Relaxed structures from a DFT study of Ti(C2H4)CpCl2 adsorbed on Al-terminated Al3Ti(110)

They can include metastable forms and reference structures, such as a clean host or a free molecule. Learned potentials proposed many of the starting structures, and made any amorphous part.

A slab (Al88C7Cl2H9Ti25), relaxed in rev-vdW-DF2 with the first 64 atoms held:
131
Lattice="13.8447 0 0 -3.1364 13.4847 0 0 0 27.5" pbc="T T F"
Al 2.4 0.843 6
Al 9.322 0.843 6
Al 0.277 2.528 6
Al 7.2 2.528 6
Al 5.077 4.214 6
Al 11.999 4.214 6
Al 2.954 5.9 6
Al 9.877 5.9 6
Al 0.832 7.585 6
Al 7.754 7.585 6
Al -1.291 9.271 6
Al 5.631 9.271 6
Al 3.509 10.956 6
Al 10.431 10.956 6
Al 1.386 12.642 6
Al 8.309 12.642 6
Al 0 0 7.355
Ti 6.922 0 7.355
Al 4.8 1.686 7.355
Ti 11.722 1.686 7.355
Ti 2.677 3.371 7.355
Al 9.599 3.371 7.355
Al 0.554 5.057 7.355
Ti 7.477 5.057 7.355
Ti -1.568 6.742 7.355
Al 5.354 6.742 7.355
Ti 3.232 8.428 7.355
Al 10.154 8.428 7.355
Al 1.109 10.114 7.355
Ti 8.031 10.114 7.355
Ti -1.014 11.799 7.355
Al 5.909 11.799 7.355
Al 2.4 0.843 8.71
Al 9.322 0.843 8.71
Al 0.277 2.528 8.71
Al 7.2 2.528 8.71
Al 5.077 4.214 8.71
Al 11.999 4.214 8.71
Al 2.954 5.9 8.71
Al 9.877 5.9 8.71
Al 0.832 7.585 8.71
Al 7.754 7.585 8.71
Al -1.291 9.271 8.71
Al 5.631 9.271 8.71
Al 3.509 10.956 8.71
Al 10.431 10.956 8.71
Al 1.386 12.642 8.71
Al 8.309 12.642 8.71
Ti 0 0 10.066
Al 6.922 0 10.066
Ti 4.8 1.686 10.066
Al 11.722 1.686 10.066
Al 2.677 3.371 10.066
Ti 9.599 3.371 10.066
Ti 0.554 5.057 10.066
Al 7.477 5.057 10.066
Al -1.568 6.742 10.066
Ti 5.354 6.742 10.066
Al 3.232 8.428 10.066
Ti 10.154 8.428 10.066
Ti 1.109 10.114 10.066
Al 8.031 10.114 10.066
Al -1.014 11.799 10.066
Ti 5.909 11.799 10.066
Al 2.392 0.845 11.415
Al 9.315 0.846 11.402
Al 0.269 2.531 11.389
Al 7.196 2.529 11.404
Al 5.072 4.209 11.414
Al 11.998 4.221 11.416
Al 2.956 5.898 11.414
Al 9.88 5.901 11.419
Al 0.837 7.59 11.393
Al 7.756 7.58 11.41
Al -1.282 9.282 11.409
Al 5.633 9.258 11.391
Al 3.504 10.947 11.411
Al 10.429 10.957 11.42
Al 1.383 12.647 11.422
Al 8.302 12.65 11.376
Ti 8.011 10.121 12.738
Ti 3.77 13.476 12.742
Ti 11.714 1.694 12.778
Ti 2.654 3.36 12.772
Ti 7.475 5.058 12.78
Ti -1.551 6.778 12.789
Ti 3.246 8.419 12.765
Ti -1.025 11.822 12.785
Al 0.553 5.073 12.95
Al 1.143 10.145 12.92
Al 5.863 11.782 12.944
Al 4.77 1.642 12.995
Al 9.597 3.384 12.971
Al 5.355 6.725 12.965
Al 10.155 8.435 12.968
Al 10.687 13.462 13.061
Al 9.276 0.857 14.035
Al 7.181 2.527 14.04
Al 0.25 2.572 14.016
Al 0.866 7.584 14.025
Al 5.646 9.241 14.02
Al 8.218 12.67 13.984
Al 5.061 4.2 14.06
Al 11.988 4.249 14.065
Al 2.963 5.887 14.062
Al 9.876 5.91 14.071
Al 7.755 7.591 14.059
Al -1.248 9.318 14.12
Al 2.396 0.886 14.166
Al 3.549 10.948 14.171
Al 10.247 10.868 14.173
Al 1.407 12.617 14.216
Ti -1.677 11.924 15.565
H 9.116 11.093 16.194
Cl -0.652 9.938 16.432
C 10.187 10.948 16.406
C 2.847 11.125 16.373
C 1.905 12.235 16.413
Cl 2.183 0.642 16.493
H 2.567 10.076 16.482
H 5.067 11.103 16.635
C 4.139 11.672 16.574
H 10.379 9.917 16.727
C 4.021 13.076 16.723
C 2.669 13.417 16.661
H 5.387 0.932 16.765
H 0.882 12.109 16.762
H 7.986 0.281 16.868
C 10.808 12.004 17.187
H 10.289 12.967 17.236
H -2.498 11.749 18.107

A slab (Al88C7Cl2H9Ti25, net moment 1 μB), relaxed in rev-vdW-DF2 with the first 64 atoms held:
131
Lattice="13.8447 0 0 -3.1364 13.4847 0 0 0 27.5" pbc="T T F"
Al 2.4 0.843 6
Al 9.322 0.843 6
Al 0.277 2.528 6
Al 7.2 2.528 6
Al 5.077 4.214 6
Al 11.999 4.214 6
Al 2.954 5.9 6
Al 9.877 5.9 6
Al 0.832 7.585 6
Al 7.754 7.585 6
Al -1.291 9.271 6
Al 5.631 9.271 6
Al 3.509 10.956 6
Al 10.431 10.956 6
Al 1.386 12.642 6
Al 8.309 12.642 6
Al 0 0 7.355
Ti 6.922 0 7.355
Al 4.8 1.686 7.355
Ti 11.722 1.686 7.355
Ti 2.677 3.371 7.355
Al 9.599 3.371 7.355
Al 0.554 5.057 7.355
Ti 7.477 5.057 7.355
Ti -1.568 6.742 7.355
Al 5.354 6.742 7.355
Ti 3.232 8.428 7.355
Al 10.154 8.428 7.355
Al 1.109 10.114 7.355
Ti 8.031 10.114 7.355
Ti -1.014 11.799 7.355
Al 5.909 11.799 7.355
Al 2.4 0.843 8.71
Al 9.322 0.843 8.71
Al 0.277 2.528 8.71
Al 7.2 2.528 8.71
Al 5.077 4.214 8.71
Al 11.999 4.214 8.71
Al 2.954 5.9 8.71
Al 9.877 5.9 8.71
Al 0.832 7.585 8.71
Al 7.754 7.585 8.71
Al -1.291 9.271 8.71
Al 5.631 9.271 8.71
Al 3.509 10.956 8.71
Al 10.431 10.956 8.71
Al 1.386 12.642 8.71
Al 8.309 12.642 8.71
Ti 0 0 10.066
Al 6.922 0 10.066
Ti 4.8 1.686 10.066
Al 11.722 1.686 10.066
Al 2.677 3.371 10.066
Ti 9.599 3.371 10.066
Ti 0.554 5.057 10.066
Al 7.477 5.057 10.066
Al -1.568 6.742 10.066
Ti 5.354 6.742 10.066
Al 3.232 8.428 10.066
Ti 10.154 8.428 10.066
Ti 1.109 10.114 10.066
Al 8.031 10.114 10.066
Al -1.014 11.799 10.066
Ti 5.909 11.799 10.066
Al 2.392 0.84 11.416
Al 9.312 0.842 11.383
Al 0.274 2.522 11.417
Al 7.193 2.53 11.415
Al 5.076 4.219 11.416
Al 12.002 4.205 11.413
Al 2.955 5.899 11.415
Al 9.88 5.895 11.399
Al 0.834 7.58 11.414
Al 7.766 7.599 11.439
Al -1.292 9.262 11.386
Al 3.503 10.961 11.397
Al 10.434 10.956 11.407
Al 1.375 12.644 11.412
Al 8.297 12.639 11.411
Al 5.637 9.276 11.455
Ti 8.067 10.142 12.721
Ti 6.903 0.008 12.772
Ti 11.701 1.661 12.779
Ti 2.672 3.369 12.784
Ti 7.487 5.051 12.779
Ti -1.554 6.726 12.772
Ti 3.212 8.441 12.77
Ti -1.033 11.779 12.774
Al 10.171 8.424 12.921
Al 1.096 10.118 12.943
Al 4.787 1.688 12.971
Al 9.602 3.365 12.951
Al 0.558 5.047 12.972
Al 5.385 6.797 12.981
Al 5.894 11.78 12.953
Al 10.666 13.432 13.03
Al 9.289 0.861 14.011
Al 9.923 5.859 14.035
Al -1.255 9.252 14.018
Al 3.437 10.99 14.033
Al 2.381 0.83 14.062
Al 0.266 2.51 14.063
Al 7.184 2.542 14.061
Al 5.075 4.225 14.06
Al 12.01 4.179 14.061
Al 2.964 5.91 14.059
Al 7.803 7.47 14.139
Al 0.847 7.577 14.06
Al 1.345 12.649 14.06
Al 5.486 9.307 14.205
Al 10.441 10.912 14.17
Al 8.246 12.602 14.16
H 8.369 9.493 15.3
C 7.739 8.712 15.801
C 6.329 9.183 16.092
H 6.201 10.229 16.501
H 8.332 8.226 16.622
Cl 10.427 10.559 16.587
Cl 7.704 12.499 16.559
H 5.763 8.49 16.729
Ti 8.108 10.252 17.387
H 7.207 7.873 18.987
H 9.8 8.623 19.225
C 7.57 8.883 19.167
H 5.679 10.087 19.233
C 8.933 9.275 19.294
C 6.763 10.048 19.307
C 8.96 10.684 19.513
C 7.622 11.152 19.524
H 9.851 11.297 19.61
H 7.311 12.189 19.624

A slab (Al88C7Cl2H9Ti25), relaxed in rev-vdW-DF2 with the first 64 atoms held:
131
Lattice="13.8447 0 0 -3.1364 13.4847 0 0 0 27.5" pbc="T T F"
Al 2.4 0.843 6
Al 9.322 0.843 6
Al 0.277 2.528 6
Al 7.2 2.528 6
Al 5.077 4.214 6
Al 11.999 4.214 6
Al 2.954 5.9 6
Al 9.877 5.9 6
Al 0.832 7.585 6
Al 7.754 7.585 6
Al -1.291 9.271 6
Al 5.631 9.271 6
Al 3.509 10.956 6
Al 10.431 10.956 6
Al 1.386 12.642 6
Al 8.309 12.642 6
Al 0 0 7.355
Ti 6.922 0 7.355
Al 4.8 1.686 7.355
Ti 11.722 1.686 7.355
Ti 2.677 3.371 7.355
Al 9.599 3.371 7.355
Al 0.554 5.057 7.355
Ti 7.477 5.057 7.355
Ti -1.568 6.742 7.355
Al 5.354 6.742 7.355
Ti 3.232 8.428 7.355
Al 10.154 8.428 7.355
Al 1.109 10.114 7.355
Ti 8.031 10.114 7.355
Ti -1.014 11.799 7.355
Al 5.909 11.799 7.355
Al 2.4 0.843 8.71
Al 9.322 0.843 8.71
Al 0.277 2.528 8.71
Al 7.2 2.528 8.71
Al 5.077 4.214 8.71
Al 11.999 4.214 8.71
Al 2.954 5.9 8.71
Al 9.877 5.9 8.71
Al 0.832 7.585 8.71
Al 7.754 7.585 8.71
Al -1.291 9.271 8.71
Al 5.631 9.271 8.71
Al 3.509 10.956 8.71
Al 10.431 10.956 8.71
Al 1.386 12.642 8.71
Al 8.309 12.642 8.71
Ti 0 0 10.066
Al 6.922 0 10.066
Ti 4.8 1.686 10.066
Al 11.722 1.686 10.066
Al 2.677 3.371 10.066
Ti 9.599 3.371 10.066
Ti 0.554 5.057 10.066
Al 7.477 5.057 10.066
Al -1.568 6.742 10.066
Ti 5.354 6.742 10.066
Al 3.232 8.428 10.066
Ti 10.154 8.428 10.066
Ti 1.109 10.114 10.066
Al 8.031 10.114 10.066
Al -1.014 11.799 10.066
Ti 5.909 11.799 10.066
Al 2.405 0.843 11.382
Al 9.331 0.837 11.417
Al 0.294 2.539 11.438
Al 7.21 2.521 11.395
Al 5.08 4.214 11.42
Al 12.001 4.217 11.382
Al 9.873 5.9 11.412
Al 0.824 7.583 11.368
Al 7.744 7.579 11.409
Al -1.297 9.275 11.414
Al 5.62 9.265 11.415
Al 3.506 10.95 11.416
Al 10.427 10.96 11.417
Al 1.388 12.641 11.408
Al 8.311 12.643 11.421
Al 2.951 5.889 11.469
Ti 11.744 1.709 12.794
Ti 2.727 3.366 12.786
Ti 7.481 5.037 12.753
Ti 12.252 6.75 12.764
Ti 3.19 8.402 12.785
Ti 8.013 10.098 12.787
Ti -1.017 11.805 12.776
Ti 3.799 13.465 12.775
Al 0.54 5.052 12.888
Al 0.016 0.025 13.028
Al 4.837 1.664 12.962
Al 9.598 3.358 12.952
Al 5.288 6.671 12.966
Al 10.132 8.427 12.974
Al 1.098 10.121 12.955
Al 5.906 11.783 12.976
Al 2.445 0.865 13.991
Al 7.236 2.496 14.03
Al 11.964 4.229 14.014
Al 0.784 7.613 13.98
Al 1.387 12.618 14.045
Al 9.346 0.832 14.064
Al 9.848 5.899 14.059
Al 7.724 7.554 14.053
Al 5.595 9.23 14.065
Al -1.319 9.281 14.061
Al 3.502 10.928 14.066
Al 10.416 10.957 14.063
Al 8.311 12.641 14.07
Al 0.346 2.598 14.194
Al 5.122 4.177 14.151
Al 2.779 5.721 14.363
H 4.919 1.227 16.104
Cl 5.255 5.024 16.33
H 1.273 6.233 16.294
Cl 0.533 3.385 16.386
H 2.944 6.933 16.396
C 2.336 6.017 16.491
H 2.308 0.688 16.629
Ti 3.106 3.722 16.571
C 4.314 1.656 16.901
C 2.95 1.383 17.168
C 2.544 5.335 17.785
C 4.763 2.573 17.886
H 5.768 2.974 17.962
C 2.558 2.146 18.299
H 1.643 5.108 18.367
H 3.349 5.728 18.414
H 1.562 2.174 18.73
C 3.678 2.884 18.743
H 3.707 3.552 19.599

A slab (Al88C7Cl2H9Ti25), relaxed in rev-vdW-DF2 with the first 64 atoms held:
131
Lattice="13.8447 0 0 -3.1364 13.4847 0 0 0 27.5" pbc="T T F"
Al 2.4 0.843 6
Al 9.322 0.843 6
Al 0.277 2.528 6
Al 7.2 2.528 6
Al 5.077 4.214 6
Al 11.999 4.214 6
Al 2.954 5.9 6
Al 9.877 5.9 6
Al 0.832 7.585 6
Al 7.754 7.585 6
Al -1.291 9.271 6
Al 5.631 9.271 6
Al 3.509 10.956 6
Al 10.431 10.956 6
Al 1.386 12.642 6
Al 8.309 12.642 6
Al 0 0 7.355
Ti 6.922 0 7.355
Al 4.8 1.686 7.355
Ti 11.722 1.686 7.355
Ti 2.677 3.371 7.355
Al 9.599 3.371 7.355
Al 0.554 5.057 7.355
Ti 7.477 5.057 7.355
Ti -1.568 6.742 7.355
Al 5.354 6.742 7.355
Ti 3.232 8.428 7.355
Al 10.154 8.428 7.355
Al 1.109 10.114 7.355
Ti 8.031 10.114 7.355
Ti -1.014 11.799 7.355
Al 5.909 11.799 7.355
Al 2.4 0.843 8.71
Al 9.322 0.843 8.71
Al 0.277 2.528 8.71
Al 7.2 2.528 8.71
Al 5.077 4.214 8.71
Al 11.999 4.214 8.71
Al 2.954 5.9 8.71
Al 9.877 5.9 8.71
Al 0.832 7.585 8.71
Al 7.754 7.585 8.71
Al -1.291 9.271 8.71
Al 5.631 9.271 8.71
Al 3.509 10.956 8.71
Al 10.431 10.956 8.71
Al 1.386 12.642 8.71
Al 8.309 12.642 8.71
Ti 0 0 10.066
Al 6.922 0 10.066
Ti 4.8 1.686 10.066
Al 11.722 1.686 10.066
Al 2.677 3.371 10.066
Ti 9.599 3.371 10.066
Ti 0.554 5.057 10.066
Al 7.477 5.057 10.066
Al -1.568 6.742 10.066
Ti 5.354 6.742 10.066
Al 3.232 8.428 10.066
Ti 10.154 8.428 10.066
Ti 1.109 10.114 10.066
Al 8.031 10.114 10.066
Al -1.014 11.799 10.066
Ti 5.909 11.799 10.066
Al 2.393 0.846 11.415
Al 9.315 0.846 11.402
Al 0.269 2.532 11.389
Al 7.196 2.529 11.404
Al 5.073 4.209 11.414
Al 11.998 4.222 11.415
Al 2.956 5.898 11.414
Al 9.88 5.901 11.419
Al 0.837 7.591 11.393
Al 7.756 7.581 11.41
Al -1.282 9.282 11.41
Al 5.633 9.258 11.391
Al 3.504 10.947 11.41
Al 10.429 10.957 11.418
Al 1.383 12.647 11.422
Al 8.302 12.649 11.375
Ti 8.011 10.122 12.737
Ti 3.771 13.476 12.741
Ti 11.715 1.694 12.778
Ti 2.654 3.36 12.772
Ti 7.475 5.058 12.78
Ti -1.551 6.778 12.79
Ti 3.246 8.419 12.765
Ti -1.025 11.823 12.785
Al 0.554 5.074 12.95
Al 1.143 10.146 12.921
Al 5.863 11.782 12.943
Al 4.771 1.643 12.994
Al 9.597 3.384 12.972
Al 5.355 6.725 12.965
Al 10.156 8.435 12.968
Al 10.687 13.463 13.062
Al 9.276 0.857 14.035
Al 7.182 2.527 14.041
Al 0.251 2.573 14.017
Al 0.866 7.585 14.026
Al 5.646 9.241 14.02
Al 8.216 12.671 13.983
Al 5.061 4.2 14.06
Al 11.988 4.249 14.065
Al 2.963 5.887 14.062
Al 9.876 5.91 14.072
Al 7.755 7.592 14.059
Al -1.247 9.32 14.123
Al 2.398 0.886 14.166
Al 3.549 10.946 14.167
Al 10.247 10.868 14.171
Al 1.41 12.618 14.216
Ti -1.682 11.932 15.565
H 9.108 11.099 16.181
Cl -0.659 9.95 16.437
C 10.178 10.96 16.399
C 2.852 11.12 16.37
C 1.909 12.231 16.409
Cl 2.194 0.643 16.495
H 2.57 10.071 16.475
H 5.071 11.096 16.635
C 4.143 11.666 16.575
H 10.372 9.933 16.732
C 4.026 13.07 16.726
C 2.675 13.412 16.66
H 5.393 0.929 16.764
H 0.887 12.102 16.758
H 7.992 0.275 16.873
C 10.791 12.027 17.174
H 10.267 12.989 17.21
H -2.525 11.783 18.102

A slab (Al88C7Cl2H9Ti25), relaxed in rev-vdW-DF2 with the first 64 atoms held:
131
Lattice="13.8447 0 0 -3.1364 13.4847 0 0 0 27.5" pbc="T T F"
Al 2.4 0.843 6
Al 9.322 0.843 6
Al 0.277 2.528 6
Al 7.2 2.528 6
Al 5.077 4.214 6
Al 11.999 4.214 6
Al 2.954 5.9 6
Al 9.877 5.9 6
Al 0.832 7.585 6
Al 7.754 7.585 6
Al -1.291 9.271 6
Al 5.631 9.271 6
Al 3.509 10.956 6
Al 10.431 10.956 6
Al 1.386 12.642 6
Al 8.309 12.642 6
Al 0 0 7.355
Ti 6.922 0 7.355
Al 4.8 1.686 7.355
Ti 11.722 1.686 7.355
Ti 2.677 3.371 7.355
Al 9.599 3.371 7.355
Al 0.554 5.057 7.355
Ti 7.477 5.057 7.355
Ti -1.568 6.742 7.355
Al 5.354 6.742 7.355
Ti 3.232 8.428 7.355
Al 10.154 8.428 7.355
Al 1.109 10.114 7.355
Ti 8.031 10.114 7.355
Ti -1.014 11.799 7.355
Al 5.909 11.799 7.355
Al 2.4 0.843 8.71
Al 9.322 0.843 8.71
Al 0.277 2.528 8.71
Al 7.2 2.528 8.71
Al 5.077 4.214 8.71
Al 11.999 4.214 8.71
Al 2.954 5.9 8.71
Al 9.877 5.9 8.71
Al 0.832 7.585 8.71
Al 7.754 7.585 8.71
Al -1.291 9.271 8.71
Al 5.631 9.271 8.71
Al 3.509 10.956 8.71
Al 10.431 10.956 8.71
Al 1.386 12.642 8.71
Al 8.309 12.642 8.71
Ti 0 0 10.066
Al 6.922 0 10.066
Ti 4.8 1.686 10.066
Al 11.722 1.686 10.066
Al 2.677 3.371 10.066
Ti 9.599 3.371 10.066
Ti 0.554 5.057 10.066
Al 7.477 5.057 10.066
Al -1.568 6.742 10.066
Ti 5.354 6.742 10.066
Al 3.232 8.428 10.066
Ti 10.154 8.428 10.066
Ti 1.109 10.114 10.066
Al 8.031 10.114 10.066
Al -1.014 11.799 10.066
Ti 5.909 11.799 10.066
Al 2.397 0.848 11.393
Al 9.313 0.842 11.414
Al 0.267 2.531 11.4
Al 7.195 2.526 11.416
Al 5.077 4.215 11.408
Al 11.994 4.219 11.405
Al 2.956 5.891 11.409
Al 9.879 5.906 11.415
Al 0.843 7.576 11.375
Al 7.763 7.588 11.415
Al -1.279 9.269 11.392
Al 5.639 9.263 11.4
Al 10.431 10.964 11.415
Al 1.384 12.632 11.376
Al 8.3 12.648 11.385
Al 3.507 10.948 11.47
Ti 6.907 0.004 12.748
Ti 11.707 1.699 12.769
Ti 2.661 3.346 12.762
Ti 7.482 5.06 12.776
Ti -1.54 6.763 12.78
Ti 3.252 8.402 12.756
Ti 8.047 10.142 12.79
Ti -1.008 11.8 12.795
Al 13.828 0.024 12.917
Al 1.147 10.102 12.874
Al 4.792 1.688 12.97
Al 9.589 3.381 12.966
Al 0.557 5.037 12.968
Al 5.377 6.737 12.963
Al 10.184 8.469 13.034
Al 5.868 11.787 12.993
Al 11.976 4.233 14.045
Al 2.987 5.879 14.047
Al 0.896 7.549 13.999
Al 5.66 9.253 14.043
Al 8.267 12.679 14.009
Al 2.372 0.878 14.127
Al 9.29 0.855 14.061
Al 7.191 2.526 14.065
Al 0.252 2.554 14.125
Al 5.081 4.211 14.05
Al 9.883 5.915 14.063
Al 7.77 7.593 14.063
Al -1.24 9.241 14.1
Al 1.385 12.656 14.063
Al 10.433 11.015 14.15
Al 3.523 10.909 14.265
Ti -0.79 11.858 15.463
C 2.608 11.165 16.098
C 1.468 12.194 16.13
C 2 0.816 16.336
Cl -0.525 9.591 16.339
H 2.227 10.158 16.328
H 13.578 0.903 16.407
C 0.675 1.449 16.406
Cl 10.782 11.623 16.421
H 1.868 13.197 16.376
C 2.948 1.901 16.605
H 4.03 1.783 16.654
C 0.852 2.811 16.654
C 2.255 3.082 16.766
H 0.053 3.538 16.806
H 3.393 11.411 16.835
H 2.693 4.064 16.93
H 0.759 11.986 16.977
H -1.019 13.39 16.962
